Relaxed structures from a DFT study of Hf(NMe2)4 adsorbed on hydroxylated rutile SnO2(110), with 4.7 terminal OH and 4.7 bridging OH per nm²

They can include metastable forms and reference structures, such as a clean host or a free molecule. Learned potentials proposed many of the starting structures, and made any amorphous part.

A slab (C8H48HfN4O108Sn48), relaxed in r2SCAN+rVV10 with the first 90 atoms held:
217
Lattice="11.7086 0 0 4.0184 10.9974 0 0 0 39" pbc="T T F"
H 0.828 0.143 5.003
H 3.453 1.976 5.006
H 6.062 3.806 5
H 8.692 5.643 5.003
H 11.317 7.475 5.007
H 13.927 9.304 5.001
O 2.922 1.295 5.444
O 5.537 3.125 5.444
O 8.164 4.962 5.444
O 10.786 6.794 5.445
O 13.402 8.622 5.445
O 4.319 10.459 5.444
H 6.565 1.755 5.693
H 9.187 3.588 5.692
H 11.807 5.422 5.694
H 2.718 7.256 5.695
H 5.341 9.089 5.694
H 7.963 10.921 5.693
O 7.095 1.01 6.107
O 9.716 2.843 6.107
O 12.337 4.676 6.109
O 3.249 6.51 6.108
O 5.871 8.343 6.108
O 8.492 10.176 6.108
O 9.669 0.12 7.24
O 12.29 1.953 7.241
O 3.202 3.786 7.242
O 5.824 5.619 7.24
O 8.445 7.452 7.241
O 11.066 9.284 7.242
Sn 2.659 1.777 7.392
Sn 5.279 3.61 7.392
Sn 7.901 5.443 7.391
Sn 10.522 7.275 7.392
Sn 13.143 9.109 7.392
Sn 4.056 10.942 7.392
Sn 8.5 1.793 7.465
Sn 11.122 3.626 7.466
Sn 2.034 5.459 7.466
Sn 4.655 7.292 7.465
Sn 7.277 9.125 7.465
Sn 9.898 10.958 7.466
O 4.719 1.633 7.638
O 7.339 3.466 7.635
O 9.961 5.299 7.638
O 12.582 7.132 7.638
O 3.494 8.965 7.635
O 6.116 10.798 7.637
O 7.262 0.776 8.745
O 9.883 2.609 8.745
O 12.504 4.442 8.746
O 3.417 6.274 8.745
O 6.038 8.107 8.745
O 8.659 9.94 8.746
O 11.658 0.071 9.449
O 2.571 1.904 9.449
O 5.192 3.738 9.449
O 7.813 5.571 9.449
O 10.434 7.403 9.45
O 13.056 9.236 9.45
Sn 1.314 0.911 10.747
O 5.114 1.058 10.712
Sn 3.936 2.744 10.747
O 7.735 2.891 10.712
Sn 6.556 4.577 10.747
O 10.356 4.724 10.713
Sn 9.178 6.41 10.747
O 12.977 6.557 10.713
Sn 11.799 8.243 10.747
O 3.89 8.39 10.713
Sn 14.42 10.076 10.748
O 6.511 10.223 10.714
Sn 7.173 0.904 10.802
Sn 9.794 2.737 10.802
Sn 12.415 4.57 10.802
Sn 3.328 6.403 10.802
Sn 5.949 8.236 10.802
Sn 8.57 10.069 10.803
O 9.226 0.759 10.857
O 11.847 2.592 10.857
O 2.76 4.425 10.857
O 5.381 6.258 10.858
O 8.002 8.091 10.858
O 10.623 9.924 10.857
O 2.657 1.782 12.054
O 5.278 3.615 12.054
O 7.899 5.448 12.054
O 10.52 7.28 12.055
O 13.141 9.114 12.055
O 4.054 10.947 12.054
O 12.357 4.642 12.847
O 3.274 6.48 12.846
O 5.895 8.314 12.844
O 8.529 10.136 12.848
O 7.13 0.97 12.852
O 9.749 2.799 12.854
O 9.642 0.163 14.049
O 3.172 3.832 14.03
O 5.797 5.669 14.028
Sn 11.696 0.021 14.097
Sn 2.614 1.857 14.104
O 12.266 1.999 14.062
Sn 5.231 3.685 14.094
Sn 7.844 5.513 14.109
Sn 13.707 5.509 14.148
Sn 10.468 7.349 14.097
O 8.413 7.493 14.057
Sn 7.242 9.18 14.143
Sn 13.093 9.183 14.099
O 11.04 9.329 14.053
Sn 5.853 0.018 14.16
O 4.669 1.693 14.174
Sn 8.464 1.843 14.164
O 7.294 3.528 14.178
Sn 11.08 3.677 14.161
O 9.902 5.362 14.192
O 12.528 7.198 14.194
Sn 4.622 7.344 14.152
O 3.443 9.031 14.192
O 6.065 10.867 14.194
O 12.447 4.52 15.445
O 3.363 6.352 15.447
O 5.985 8.198 15.446
O 8.605 10.022 15.445
O 7.209 0.863 15.48
O 9.818 2.68 15.472
O 5.161 3.795 16.115
O 11.607 0.151 16.154
O 2.564 1.977 16.166
O 7.742 5.602 16.175
O 10.373 7.472 16.15
O 13.004 9.32 16.157
O 10.299 4.783 17.237
O 5.088 1.109 17.332
O 12.929 6.627 17.268
O 3.833 8.452 17.273
O 6.475 10.29 17.28
Sn 1.297 0.972 17.415
O 7.686 2.919 17.401
Sn 9.13 6.447 17.423
Sn 11.765 8.282 17.42
Sn 14.394 10.124 17.43
Sn 3.937 2.826 17.467
Sn 9.751 2.807 17.534
Sn 6.483 4.606 17.485
Sn 12.355 4.649 17.498
Sn 3.286 6.462 17.505
Sn 5.897 8.315 17.501
Sn 8.527 10.13 17.486
Sn 7.124 0.968 17.56
O 2.698 4.475 17.639
O 5.357 6.334 17.645
O 10.602 9.949 17.643
O 9.201 0.793 17.735
O 11.826 2.63 17.652
O 7.976 8.133 17.663
O 5.239 3.661 18.733
O 2.676 1.745 18.803
O 7.937 5.417 18.813
O 10.548 7.23 18.78
O 13.178 9.065 18.794
O 4.118 10.892 18.771
H 3.201 0.998 19.196
H 8.492 4.677 19.205
H 11.082 6.479 19.184
H 13.709 8.312 19.192
H 4.653 10.141 19.177
O 9.596 3.393 19.466
O 12.061 5.101 19.456
O 3.014 6.93 19.467
O 5.635 8.782 19.463
O 8.318 10.606 19.462
H 6.018 0.38 19.71
O 6.81 0.963 19.651
H 11.415 4.46 19.798
H 2.441 6.263 19.871
H 5.066 8.111 19.868
H 7.855 9.901 19.936
H 9.297 2.714 20.117
H 5.648 3.096 20.23
H 13.471 10.919 20.538
H 11.573 9.609 20.578
H 10.839 1.001 20.658
H 10.001 8.856 20.831
H 3.569 3.446 21.056
H 5.334 5.166 21.131
C 9.982 0.601 21.21
H 4.014 1.747 21.299
N 5.648 3.078 21.276
H 7.026 4.669 21.272
C 10.848 9.331 21.344
C 4.238 2.773 21.601
C 6.014 4.465 21.626
N 9.104 1.671 21.664
Hf 7.071 1.385 21.815
H 10.65 3.082 21.949
H 11.313 8.567 21.985
H 10.376 0.015 22.055
N 10.427 10.483 22.12
C 9.835 2.605 22.509
H 8.552 9.663 22.644
H 4.057 2.867 22.67
H 5.982 4.619 22.702
H 9.174 3.389 22.883
C 9.451 10.091 23.116
H 10.284 2.097 23.374
H 9.142 10.947 23.718
N 6.809 1.98 23.769
H 9.851 9.321 23.793
H 8.341 0.516 23.957
H 5.294 3.401 24.118
C 7.702 1.154 24.578
C 6.002 2.777 24.657
H 7.137 0.487 25.247
H 8.364 1.773 25.201
H 6.62 3.442 25.281
H 5.422 2.146 25.35

A slab (C8H48HfN4O108Sn48), relaxed in r2SCAN+rVV10 with the first 90 atoms held:
217
Lattice="11.7086 0 0 4.0184 10.9974 0 0 0 39" pbc="T T F"
H 0.828 0.143 5.003
H 3.453 1.976 5.006
H 6.062 3.806 5
H 8.692 5.643 5.003
H 11.317 7.475 5.007
H 13.927 9.304 5.001
O 2.922 1.295 5.444
O 5.537 3.125 5.444
O 8.164 4.962 5.444
O 10.786 6.794 5.445
O 13.402 8.622 5.445
O 4.319 10.459 5.444
H 6.565 1.755 5.693
H 9.187 3.588 5.692
H 11.807 5.422 5.694
H 2.718 7.256 5.695
H 5.341 9.089 5.694
H 7.963 10.921 5.693
O 7.095 1.01 6.107
O 9.716 2.843 6.107
O 12.337 4.676 6.109
O 3.249 6.51 6.108
O 5.871 8.343 6.108
O 8.492 10.176 6.108
O 9.669 0.12 7.24
O 12.29 1.953 7.241
O 3.202 3.786 7.242
O 5.824 5.619 7.24
O 8.445 7.452 7.241
O 11.066 9.284 7.242
Sn 2.659 1.777 7.392
Sn 5.279 3.61 7.392
Sn 7.901 5.443 7.391
Sn 10.522 7.275 7.392
Sn 13.143 9.109 7.392
Sn 4.056 10.942 7.392
Sn 8.5 1.793 7.465
Sn 11.122 3.626 7.466
Sn 2.034 5.459 7.466
Sn 4.655 7.292 7.465
Sn 7.277 9.125 7.465
Sn 9.898 10.958 7.466
O 4.719 1.633 7.638
O 7.339 3.466 7.635
O 9.961 5.299 7.638
O 12.582 7.132 7.638
O 3.494 8.965 7.635
O 6.116 10.798 7.637
O 7.262 0.776 8.745
O 9.883 2.609 8.745
O 12.504 4.442 8.746
O 3.417 6.274 8.745
O 6.038 8.107 8.745
O 8.659 9.94 8.746
O 11.658 0.071 9.449
O 2.571 1.904 9.449
O 5.192 3.738 9.449
O 7.813 5.571 9.449
O 10.434 7.403 9.45
O 13.056 9.236 9.45
Sn 1.314 0.911 10.747
O 5.114 1.058 10.712
Sn 3.936 2.744 10.747
O 7.735 2.891 10.712
Sn 6.556 4.577 10.747
O 10.356 4.724 10.713
Sn 9.178 6.41 10.747
O 12.977 6.557 10.713
Sn 11.799 8.243 10.747
O 3.89 8.39 10.713
Sn 14.42 10.076 10.748
O 6.511 10.223 10.714
Sn 7.173 0.904 10.802
Sn 9.794 2.737 10.802
Sn 12.415 4.57 10.802
Sn 3.328 6.403 10.802
Sn 5.949 8.236 10.802
Sn 8.57 10.069 10.803
O 9.226 0.759 10.857
O 11.847 2.592 10.857
O 2.76 4.425 10.857
O 5.381 6.258 10.858
O 8.002 8.091 10.858
O 10.623 9.924 10.857
O 2.657 1.782 12.054
O 5.278 3.615 12.054
O 7.899 5.448 12.054
O 10.52 7.28 12.055
O 13.141 9.114 12.055
O 4.054 10.947 12.054
O 7.124 0.979 12.857
O 9.743 2.807 12.86
O 12.362 4.637 12.854
O 3.278 6.475 12.852
O 5.898 8.307 12.851
O 8.523 10.144 12.854
Sn 11.694 0.018 14.097
O 9.641 0.165 14.053
Sn 2.607 1.852 14.095
O 12.26 1.996 14.064
Sn 5.231 3.685 14.099
O 3.179 3.829 14.062
Sn 7.85 5.516 14.095
Sn 13.707 5.51 14.15
O 5.797 5.662 14.056
Sn 10.471 7.352 14.092
O 8.416 7.497 14.058
Sn 7.241 9.178 14.148
Sn 13.094 9.184 14.096
O 11.04 9.333 14.055
Sn 5.852 0.018 14.159
O 4.668 1.7 14.209
Sn 8.465 1.843 14.164
O 7.287 3.53 14.212
Sn 11.081 3.677 14.167
O 9.908 5.365 14.198
O 12.531 7.198 14.203
Sn 4.622 7.344 14.155
O 3.444 9.03 14.201
O 6.062 10.863 14.202
O 7.208 0.864 15.487
O 9.812 2.682 15.483
O 12.462 4.509 15.456
O 3.37 6.344 15.457
O 5.988 8.185 15.461
O 8.603 10.029 15.455
O 10.379 7.488 16.15
O 11.597 0.149 16.165
O 2.529 1.964 16.161
O 5.157 3.803 16.174
O 7.763 5.626 16.159
O 13.002 9.328 16.156
O 10.308 4.791 17.227
O 5.08 1.129 17.337
O 12.932 6.617 17.262
O 3.842 8.45 17.28
O 6.462 10.288 17.293
Sn 1.276 0.96 17.435
Sn 3.894 2.797 17.428
O 7.668 2.928 17.421
Sn 6.527 4.634 17.448
Sn 9.15 6.461 17.421
Sn 11.77 8.286 17.419
Sn 14.388 10.124 17.44
Sn 9.752 2.814 17.541
Sn 12.362 4.644 17.505
Sn 3.28 6.472 17.504
Sn 5.9 8.307 17.515
Sn 8.52 10.131 17.489
Sn 7.133 0.949 17.556
O 11.827 2.632 17.665
O 2.733 4.466 17.676
O 5.355 6.297 17.684
O 7.977 8.132 17.667
O 10.597 9.954 17.665
O 9.196 0.803 17.751
O 2.682 1.748 18.801
O 5.28 3.599 18.826
O 7.944 5.422 18.792
O 10.555 7.239 18.788
O 13.183 9.048 18.772
O 4.087 10.907 18.807
H 3.209 1.002 19.2
H 5.78 2.861 19.241
H 8.518 4.683 19.176
H 11.09 6.485 19.188
H 13.716 8.291 19.167
H 4.619 10.158 19.212
O 8.305 10.619 19.45
O 9.613 3.444 19.452
O 12.071 5.114 19.456
O 3.005 6.946 19.463
O 5.636 8.774 19.474
O 6.704 1.177 19.625
H 5.882 0.642 19.725
H 11.437 4.467 19.81
H 2.463 6.266 19.887
H 5.086 8.094 19.889
H 7.843 9.922 19.935
H 9.162 2.89 20.138
H 12.27 8.202 20.889
H 6.718 3.842 21.041
H 14.367 9.428 20.971
H 4.785 2.593 21.276
H 8.187 4.775 21.319
H 10.783 8.97 21.415
H 3.463 1.435 21.451
H 10.383 0.068 21.616
C 11.851 8.881 21.641
N 12.498 10.176 21.606
C 7.578 3.95 21.707
C 13.934 10.084 21.737
Hf 7.397 0.868 21.838
N 8.344 2.716 21.789
C 4.385 1.805 21.919
N 5.343 0.747 22.125
H 10.204 3.663 22.128
H 7.935 10.211 22.401
C 9.539 2.924 22.596
H 11.955 8.386 22.621
H 10.101 1.996 22.712
H 7.204 4.271 22.692
H 14.239 9.68 22.716
H 4.089 2.273 22.873
C 8.796 10.673 22.908
H 9.534 9.891 23.103
H 9.288 3.286 23.603
H 4.418 0.036 23.886
N 7.602 0.777 23.939
H 6.619 2.627 24.089
H 12.578 9.935 24.189
C 6.97 1.809 24.723
C 12.09 10.708 24.779
H 6.098 1.425 25.279
H 11.267 10.24 25.347
H 8.791 0.076 25.531
H 7.658 2.232 25.471

A slab (C8H48HfN4O108Sn48), relaxed in r2SCAN+rVV10 with the first 90 atoms held:
217
Lattice="11.7086 0 0 4.0184 10.9974 0 0 0 39" pbc="T T F"
H 0.828 0.143 5.003
H 3.453 1.976 5.006
H 6.062 3.806 5
H 8.692 5.643 5.003
H 11.317 7.475 5.007
H 13.927 9.304 5.001
O 2.922 1.295 5.444
O 5.537 3.125 5.444
O 8.164 4.962 5.444
O 10.786 6.794 5.445
O 13.402 8.622 5.445
O 4.319 10.459 5.444
H 6.565 1.755 5.693
H 9.187 3.588 5.692
H 11.807 5.422 5.694
H 2.718 7.256 5.695
H 5.341 9.089 5.694
H 7.963 10.921 5.693
O 7.095 1.01 6.107
O 9.716 2.843 6.107
O 12.337 4.676 6.109
O 3.249 6.51 6.108
O 5.871 8.343 6.108
O 8.492 10.176 6.108
O 9.669 0.12 7.24
O 12.29 1.953 7.241
O 3.202 3.786 7.242
O 5.824 5.619 7.24
O 8.445 7.452 7.241
O 11.066 9.284 7.242
Sn 2.659 1.777 7.392
Sn 5.279 3.61 7.392
Sn 7.901 5.443 7.391
Sn 10.522 7.275 7.392
Sn 13.143 9.109 7.392
Sn 4.056 10.942 7.392
Sn 8.5 1.793 7.465
Sn 11.122 3.626 7.466
Sn 2.034 5.459 7.466
Sn 4.655 7.292 7.465
Sn 7.277 9.125 7.465
Sn 9.898 10.958 7.466
O 4.719 1.633 7.638
O 7.339 3.466 7.635
O 9.961 5.299 7.638
O 12.582 7.132 7.638
O 3.494 8.965 7.635
O 6.116 10.798 7.637
O 7.262 0.776 8.745
O 9.883 2.609 8.745
O 12.504 4.442 8.746
O 3.417 6.274 8.745
O 6.038 8.107 8.745
O 8.659 9.94 8.746
O 11.658 0.071 9.449
O 2.571 1.904 9.449
O 5.192 3.738 9.449
O 7.813 5.571 9.449
O 10.434 7.403 9.45
O 13.056 9.236 9.45
Sn 1.314 0.911 10.747
O 5.114 1.058 10.712
Sn 3.936 2.744 10.747
O 7.735 2.891 10.712
Sn 6.556 4.577 10.747
O 10.356 4.724 10.713
Sn 9.178 6.41 10.747
O 12.977 6.557 10.713
Sn 11.799 8.243 10.747
O 3.89 8.39 10.713
Sn 14.42 10.076 10.748
O 6.511 10.223 10.714
Sn 7.173 0.904 10.802
Sn 9.794 2.737 10.802
Sn 12.415 4.57 10.802
Sn 3.328 6.403 10.802
Sn 5.949 8.236 10.802
Sn 8.57 10.069 10.803
O 9.226 0.759 10.857
O 11.847 2.592 10.857
O 2.76 4.425 10.857
O 5.381 6.258 10.858
O 8.002 8.091 10.858
O 10.623 9.924 10.857
O 2.657 1.782 12.054
O 5.278 3.615 12.054
O 7.899 5.448 12.054
O 10.52 7.28 12.055
O 13.141 9.114 12.055
O 4.054 10.947 12.054
O 7.127 0.963 12.849
O 9.754 2.801 12.848
O 12.362 4.645 12.852
O 3.276 6.476 12.853
O 5.901 8.31 12.851
O 8.529 10.127 12.853
O 3.168 3.83 14.039
Sn 11.701 0.019 14.093
O 9.643 0.163 14.063
Sn 8.466 1.843 14.141
Sn 2.617 1.855 14.11
O 12.27 2.003 14.073
Sn 5.227 3.68 14.092
Sn 11.089 3.68 14.149
Sn 7.846 5.511 14.104
O 5.797 5.666 14.051
Sn 10.471 7.345 14.099
O 8.417 7.492 14.08
Sn 13.094 9.179 14.099
O 11.039 9.324 14.068
Sn 5.846 0.01 14.154
O 4.67 1.689 14.178
O 7.292 3.526 14.18
O 9.905 5.36 14.201
Sn 13.707 5.508 14.155
O 12.529 7.194 14.205
Sn 4.621 7.343 14.156
O 3.442 9.029 14.198
Sn 7.245 9.181 14.156
O 6.071 10.869 14.199
O 9.818 2.698 15.449
O 7.206 0.865 15.458
O 12.43 4.535 15.472
O 3.352 6.346 15.462
O 5.981 8.203 15.451
O 8.608 10.032 15.469
O 11.632 0.139 16.146
O 5.144 3.773 16.12
O 2.574 1.986 16.19
O 7.761 5.589 16.176
O 10.396 7.438 16.17
O 13.005 9.293 16.166
O 3.825 8.441 17.27
O 6.486 10.29 17.291
Sn 1.305 0.965 17.421
O 5.118 1.115 17.404
O 7.703 2.931 17.381
O 10.283 4.765 17.352
Sn 9.119 6.453 17.429
O 12.932 6.617 17.366
Sn 11.765 8.278 17.442
Sn 14.406 10.113 17.414
Sn 7.156 0.954 17.506
Sn 3.945 2.818 17.513
Sn 9.747 2.78 17.487
Sn 6.471 4.602 17.456
Sn 12.349 4.632 17.525
Sn 3.297 6.453 17.516
Sn 5.898 8.318 17.499
Sn 8.537 10.136 17.527
O 9.231 0.788 17.621
O 5.369 6.333 17.602
O 11.806 2.616 17.67
O 2.686 4.469 17.717
O 7.976 8.13 17.668
O 10.611 9.946 17.658
O 2.674 1.738 18.834
O 5.245 3.698 18.752
O 7.9 5.431 18.823
O 10.519 7.242 18.814
O 13.159 9.099 18.813
O 4.115 10.881 18.759
H 3.198 0.996 19.243
H 8.403 4.684 19.213
H 11.013 6.497 19.246
H 4.654 10.127 19.16
H 13.664 8.394 19.28
O 9.406 3.1 19.549
O 11.874 4.916 19.5
O 3.178 6.943 19.493
O 5.609 8.771 19.459
O 8.306 10.572 19.5
O 7.241 1.069 19.578
H 4.978 8.118 19.806
H 6.446 0.62 19.908
H 10.222 3.523 19.877
H 7.781 9.881 19.926
H 12.654 4.942 20.064
H 3.218 6.163 20.056
H 6.115 3.347 20.218
H 0.508 1.076 20.719
H 11.244 9.954 21.036
H 15.128 9.95 21.003
N 6.329 3.234 21.223
H 5.124 1.484 21.29
Hf 8.437 1.899 21.255
H 11.448 2.551 21.334
H 9.093 5.112 21.283
H 6.97 5.245 21.258
N 10.235 0.829 21.403
H 4.234 3.007 21.45
C 11.527 1.471 21.477
H 13.44 9.895 21.534
C 5.16 2.484 21.72
H 5.277 5.015 21.705
C 14.385 10.417 21.67
C 6.285 4.59 21.791
H 9.875 10.14 22.147
C 10.971 10.212 22.063
C 9.459 4.783 22.256
H 10.543 4.989 22.285
N 7.427 0.531 22.429
H 11.999 1.302 22.459
N 9.198 3.382 22.483
H 11.393 9.435 22.721
H 14.736 10.231 22.699
H 5.209 2.394 22.804
H 6.568 4.562 22.845
H 8.993 5.429 23.016
C 9.784 2.969 23.744
C 7.128 0.8 23.82
H 10.85 3.239 23.793
H 9.714 1.887 23.877
H 6.065 0.623 24.042
H 7.353 1.837 24.081
H 7.707 0.15 24.495
H 9.288 3.449 24.602

A slab (C8H48HfN4O108Sn48), relaxed in r2SCAN+rVV10 with the first 90 atoms held:
217
Lattice="11.7086 0 0 4.0184 10.9974 0 0 0 39" pbc="T T F"
H 0.828 0.143 5.003
H 3.453 1.976 5.006
H 6.062 3.806 5
H 8.692 5.643 5.003
H 11.317 7.475 5.007
H 13.927 9.304 5.001
O 2.922 1.295 5.444
O 5.537 3.125 5.444
O 8.164 4.962 5.444
O 10.786 6.794 5.445
O 13.402 8.622 5.445
O 4.319 10.459 5.444
H 6.565 1.755 5.693
H 9.187 3.588 5.692
H 11.807 5.422 5.694
H 2.718 7.256 5.695
H 5.341 9.089 5.694
H 7.963 10.921 5.693
O 7.095 1.01 6.107
O 9.716 2.843 6.107
O 12.337 4.676 6.109
O 3.249 6.51 6.108
O 5.871 8.343 6.108
O 8.492 10.176 6.108
O 9.669 0.12 7.24
O 12.29 1.953 7.241
O 3.202 3.786 7.242
O 5.824 5.619 7.24
O 8.445 7.452 7.241
O 11.066 9.284 7.242
Sn 2.659 1.777 7.392
Sn 5.279 3.61 7.392
Sn 7.901 5.443 7.391
Sn 10.522 7.275 7.392
Sn 13.143 9.109 7.392
Sn 4.056 10.942 7.392
Sn 8.5 1.793 7.465
Sn 11.122 3.626 7.466
Sn 2.034 5.459 7.466
Sn 4.655 7.292 7.465
Sn 7.277 9.125 7.465
Sn 9.898 10.958 7.466
O 4.719 1.633 7.638
O 7.339 3.466 7.635
O 9.961 5.299 7.638
O 12.582 7.132 7.638
O 3.494 8.965 7.635
O 6.116 10.798 7.637
O 7.262 0.776 8.745
O 9.883 2.609 8.745
O 12.504 4.442 8.746
O 3.417 6.274 8.745
O 6.038 8.107 8.745
O 8.659 9.94 8.746
O 11.658 0.071 9.449
O 2.571 1.904 9.449
O 5.192 3.738 9.449
O 7.813 5.571 9.449
O 10.434 7.403 9.45
O 13.056 9.236 9.45
Sn 1.314 0.911 10.747
O 5.114 1.058 10.712
Sn 3.936 2.744 10.747
O 7.735 2.891 10.712
Sn 6.556 4.577 10.747
O 10.356 4.724 10.713
Sn 9.178 6.41 10.747
O 12.977 6.557 10.713
Sn 11.799 8.243 10.747
O 3.89 8.39 10.713
Sn 14.42 10.076 10.748
O 6.511 10.223 10.714
Sn 7.173 0.904 10.802
Sn 9.794 2.737 10.802
Sn 12.415 4.57 10.802
Sn 3.328 6.403 10.802
Sn 5.949 8.236 10.802
Sn 8.57 10.069 10.803
O 9.226 0.759 10.857
O 11.847 2.592 10.857
O 2.76 4.425 10.857
O 5.381 6.258 10.858
O 8.002 8.091 10.858
O 10.623 9.924 10.857
O 2.657 1.782 12.054
O 5.278 3.615 12.054
O 7.899 5.448 12.054
O 10.52 7.28 12.055
O 13.141 9.114 12.055
O 4.054 10.947 12.054
O 7.125 0.978 12.857
O 9.746 2.808 12.862
O 12.365 4.637 12.857
O 3.28 6.473 12.856
O 5.898 8.305 12.855
O 8.522 10.141 12.856
Sn 11.695 0.017 14.098
O 9.642 0.165 14.062
Sn 2.608 1.85 14.095
O 12.261 1.995 14.076
Sn 5.232 3.683 14.098
O 3.18 3.828 14.074
Sn 7.851 5.514 14.094
O 5.798 5.66 14.067
Sn 10.473 7.351 14.091
O 8.417 7.496 14.069
Sn 13.095 9.183 14.096
O 11.041 9.333 14.064
Sn 5.851 0.016 14.152
O 4.669 1.698 14.217
Sn 8.467 1.843 14.157
O 7.288 3.528 14.219
Sn 11.084 3.677 14.167
O 9.909 5.364 14.208
Sn 13.709 5.51 14.153
O 12.532 7.198 14.213
Sn 4.623 7.343 14.158
O 3.444 9.029 14.212
Sn 7.24 9.176 14.15
O 6.062 10.861 14.213
O 7.207 0.865 15.484
O 9.809 2.681 15.487
O 12.461 4.511 15.464
O 3.371 6.345 15.467
O 5.988 8.185 15.471
O 8.605 10.03 15.46
O 11.596 0.146 16.176
O 2.533 1.958 16.17
O 5.162 3.795 16.182
O 7.765 5.619 16.166
O 10.382 7.489 16.156
O 13.004 9.329 16.168
O 10.307 4.786 17.251
O 12.934 6.616 17.278
O 3.846 8.449 17.305
O 6.465 10.287 17.312
Sn 1.276 0.958 17.44
O 5.084 1.128 17.364
Sn 3.893 2.798 17.432
Sn 9.151 6.459 17.421
Sn 11.773 8.283 17.423
Sn 7.137 0.945 17.535
Sn 9.758 2.808 17.537
O 7.668 2.925 17.454
Sn 6.526 4.634 17.451
Sn 12.366 4.642 17.508
Sn 3.283 6.47 17.512
Sn 5.904 8.305 17.52
Sn 8.524 10.126 17.488
Sn 14.39 10.121 17.452
O 11.83 2.63 17.675
O 2.734 4.464 17.69
O 5.358 6.296 17.701
O 7.98 8.13 17.679
O 10.601 9.955 17.689
O 9.192 0.8 17.772
O 2.686 1.744 18.818
O 5.275 3.607 18.842
O 7.943 5.422 18.806
O 10.557 7.23 18.795
O 13.186 9.047 18.798
O 4.088 10.905 18.825
H 3.212 0.991 19.201
H 5.772 2.866 19.249
H 8.51 4.687 19.186
H 11.092 6.472 19.186
H 13.722 8.285 19.181
H 4.622 10.157 19.223
O 9.633 3.41 19.468
O 12.076 5.106 19.467
O 2.999 6.933 19.479
O 5.656 8.77 19.489
O 8.304 10.592 19.468
O 6.665 1.16 19.642
H 5.821 0.652 19.684
H 11.444 4.454 19.814
H 2.435 6.255 19.878
H 5.107 8.087 19.9
H 7.786 9.902 19.906
H 9.185 2.82 20.104
H 11.838 8.402 20.689
H 6.886 4.063 21.048
H 10.444 9.405 21.009
H 14.063 9.169 21.275
H 3.514 2.038 21.4
H 8.474 4.752 21.368
C 11.402 9.073 21.434
H 5.011 2.962 21.543
C 7.726 4.046 21.746
N 12.278 10.199 21.703
Hf 7.258 0.939 21.787
N 8.283 2.71 21.875
C 4.424 2.164 22.003
N 5.175 0.935 22.089
C 13.614 9.79 22.06
H 10.285 3.325 22.171
H 7.497 10.693 22.155
H 14.262 10.657 22.204
H 11.189 8.478 22.338
C 9.503 2.735 22.667
H 7.375 4.44 22.713
H 9 9.944 22.731
C 8.433 10.876 22.7
H 9.894 1.725 22.815
H 4.107 2.51 23
H 13.626 9.199 22.99
H 4.136 0.139 23.735
H 9.328 3.168 23.663
N 7.223 0.856 23.951
H 6.725 2.885 24.106
H 11.655 9.819 24.179
C 6.73 1.976 24.709
C 11.259 10.657 24.749
H 5.703 1.802 25.071
H 10.251 10.391 25.109
H 7.349 2.156 25.6
H 11.879 10.794 25.648
